Relaxed surfaces of Ca2TiO4 (Pbam)

Miller indices refer to the conventional cell with roughly a = 5.6 Å, b = 9.6 Å, c = 3.1 Å. A slab's termination, or an adsorbate's site, needn't be the most stable one. Unless it was free, the lattice is the bulk crystal's, which may come from another functional.

A (111) slab (16 Ca, 32 O and 8 Ti atoms), relaxed in r2SCAN with the first 26 atoms held:
56
Lattice="6.4813 0 0 1.5309 9.8786 0 0 0 24.6898" pbc="T T F"
O 6.034 1.412 10.194
Ca 7.049 6.375 10.345
O 6.032 8.606 10.403
Ca 3.796 1.319 10.747
O 4.811 6.158 10.862
Ti 6.66 3.021 11.023
Ti 4.185 7.961 11.023
O 3.559 9.763 11.184
Ca 3.043 4.724 11.299
O 2.338 7.315 11.643
Ca 7.802 9.546 11.701
O 4.813 3.235 11.892
O 0.805 4.63 11.852
O 4.503 0.645 12.838
O 0.495 2.041 12.798
Ca 5.518 5.608 12.989
O 4.501 7.839 13.047
Ca 2.265 0.552 13.391
O 3.28 5.391 13.506
Ti 5.129 2.254 13.667
Ti 2.654 7.193 13.667
O 2.028 8.996 13.827
Ca 1.512 3.957 13.943
O 7.289 6.548 14.287
Ca 6.271 8.779 14.345
O 5.755 3.863 14.496
O 1.055 2.421 7.541
Ca 1.997 7.334 7.712
O 3.665 3.587 7.931
Ca 5.351 2.113 8.045
O 6.271 7.01 8.021
O 7.581 9.325 8.019
O 3.603 0.579 8.424
Ti 1.944 3.609 8.544
Ca 4.657 5.506 8.64
Ti 5.881 8.794 8.577
Ca 1.401 0.491 8.919
O 2.242 5.507 8.992
O 3.839 8.036 9.02
O 6.339 4.031 9.414
O 2.09 2.767 10.232
O 3.218 2.509 14.457
O 5.45 1.245 15.276
O 3 7.118 15.669
O 4.597 9.647 15.697
Ca 3.907 4.785 15.771
Ca 2.182 9.648 16.049
Ti 3.364 1.667 16.146
Ti 7.439 6.36 16.112
O 1.705 4.697 16.266
Ca 6.438 3.163 16.645
O 5.739 5.829 16.671
O 7.049 8.144 16.668
O 1.643 1.688 16.759
Ca 4.842 7.82 16.978
O 4.253 2.854 17.149

A (101) slab (16 Ca, 32 O and 8 Ti atoms), relaxed in r2SCAN with the first 22 atoms held:
56
Lattice="6.4813 0 0 0 9.4872 0 0 0 26.2057" pbc="T T F"
Ti 0.179 4.744 11.038
Ca 3.796 3.032 11.248
O 0.805 6.52 11.386
O 4.501 0.447 11.639
O 4.813 5.191 11.813
O 2.028 1.776 12.066
Ca 5.518 7.775 12.205
Ti 2.654 0 12.415
Ca 6.271 1.712 12.624
O 3.28 7.711 12.763
O 0.495 4.297 13.016
O 0.807 9.04 13.19
O 4.503 2.967 13.443
Ca 1.512 6.456 13.582
Ti 5.129 4.744 13.791
Ca 2.265 3.032 14.001
O 5.755 6.52 14.139
O 2.97 0.447 14.392
O 3.282 5.191 14.566
O 0.497 1.776 14.819
Ca 3.987 7.775 14.958
Ti 1.123 0 15.168
O 1.038 3.136 7.879
O 3.651 4.26 8
Ca 4.503 6.216 8.059
Ca 5.364 2.882 8.419
O 2.282 6.468 8.442
Ti 1.909 4.566 8.532
O 6.069 0.381 9.121
O 3.61 1.595 9.219
O 6.343 5.276 9.168
Ca 0.637 7.713 9.398
Ca 1.407 1.622 9.725
Ti 4.395 0.085 9.839
O 4.751 7.674 9.778
O 2.062 4.273 10.391
O 2.329 8.975 10.529
O 6.044 2.952 10.654
Ca 3.047 6.527 10.806
Ca 4.736 1.783 15.4
O 1.739 7.695 15.551
O 5.454 4.231 15.676
O 5.721 9.017 15.814
O 3.032 2.931 16.428
Ti 3.388 4.828 16.367
Ca 6.376 6.366 16.481
Ca 0.665 2.969 16.808
O 1.44 0.532 17.037
O 4.173 6.339 16.986
O 1.714 5.124 17.084
Ti 5.874 9.309 17.673
O 5.501 1.725 17.764
Ca 2.419 7.626 17.786
Ca 3.28 1.472 18.147
O 4.132 9.003 18.206
O 0.264 7.88 18.326

A (001) slab (16 Ca, 32 O and 8 Ti atoms), relaxed in r2SCAN with the first 22 atoms held:
56
Lattice="5.6643 0 0 0 9.4872 0 0 0 27.62" pbc="T T F"
O 1.237 0.447 12.235
Ca 3.263 1.712 12.235
Ca 0.431 3.032 12.235
O 4.069 4.297 12.235
O 1.595 5.191 12.235
Ca 5.233 6.456 12.235
Ca 2.401 7.775 12.235
O 4.427 9.04 12.235
Ti 0 0 13.81
O 4.948 1.776 13.81
O 2.116 2.967 13.81
Ti 2.832 4.744 13.81
O 3.548 6.52 13.81
O 0.716 7.711 13.81
O 1.237 0.447 15.385
Ca 3.263 1.712 15.385
Ca 0.431 3.032 15.385
O 4.069 4.297 15.385
O 1.595 5.191 15.385
Ca 5.233 6.456 15.385
Ca 2.401 7.775 15.385
O 4.427 9.04 15.385
O 2.258 3.107 7.431
O 3.406 6.381 7.431
Ti 2.832 4.744 7.962
Ca 3.253 1.615 8.991
Ca 0.528 2.954 8.989
Ca 5.137 6.533 8.989
Ca 2.411 7.872 8.991
O 4.173 4.286 9.139
O 1.491 5.201 9.139
O 1.339 0.496 9.253
O 4.325 8.992 9.253
Ti 0 0 10.49
O 4.941 1.826 10.571
O 2.131 3.002 10.615
O 3.533 6.485 10.615
O 0.723 7.661 10.571
Ti 2.832 4.744 10.864
Ti 0 0 16.756
O 4.963 1.741 17.005
O 2.109 2.917 17.048
O 3.555 6.57 17.048
O 0.701 7.746 17.005
Ti 2.832 4.744 17.13
O 4.171 4.248 18.367
O 1.493 5.239 18.367
O 1.341 0.458 18.481
O 4.323 9.029 18.481
Ca 3.36 1.79 18.631
Ca 0.421 3.128 18.629
Ca 5.243 6.359 18.629
Ca 2.304 7.698 18.631
Ti 0 0 19.658
O 5.09 1.637 20.189
O 0.574 7.85 20.189

A (011) slab (16 Ca, 32 O and 8 Ti atoms), relaxed in r2SCAN with the first 22 atoms held:
56
Lattice="5.6643 0 0 0 9.9965 0 0 0 26.6027" pbc="T T F"
Ti 0 7.515 11.059
O 1.595 2.941 11.2
Ca 5.233 4.142 11.599
O 4.948 9.201 11.619
O 2.116 0.335 11.994
Ca 2.401 5.394 12.014
O 4.427 6.594 12.413
Ti 2.832 2.02 12.554
O 1.237 7.443 12.695
O 3.548 3.706 13.114
Ca 3.263 8.644 13.093
O 0.716 4.837 13.489
Ca 0.431 9.896 13.509
O 4.069 1.1 13.908
Ti 0 6.522 14.049
O 1.595 1.948 14.19
Ca 5.233 3.149 14.588
O 4.948 8.208 14.608
Ca 2.401 4.401 15.004
O 2.116 9.339 14.984
O 4.427 5.602 15.403
Ti 2.832 1.028 15.543
O 0.653 7.01 7.384
Ca 0.516 2.056 7.533
O 5.183 0.09 8.113
O 4.378 3.079 8.244
O 1.633 4.022 8.283
Ti 0.045 8.382 8.362
Ca 5.31 5.107 8.522
O 2.072 1.424 8.943
Ca 2.353 6.344 8.908
Ti 2.892 3.119 9.367
O 4.368 7.616 9.379
O 1.284 8.438 9.735
Ca 3.319 9.874 9.969
O 3.567 4.824 10.076
O 0.713 5.881 10.413
Ca 0.483 1.034 10.542
O 4.1 2.026 10.992
O 1.268 6.516 15.61
Ca 3.315 7.509 16.061
O 3.545 2.661 16.19
O 0.734 3.719 16.527
Ca 0.487 8.665 16.634
O 4.116 0.105 16.868
O 1.536 0.927 17.224
Ti 0.06 5.424 17.236
Ca 5.186 2.199 17.695
O 4.904 7.119 17.66
Ca 2.478 3.435 18.081
Ti 2.878 0.161 18.241
O 4.465 4.521 18.319
O 1.546 5.464 18.359
O 2.351 8.452 18.49
Ca 3.348 6.487 19.07
O 3.485 1.533 19.219
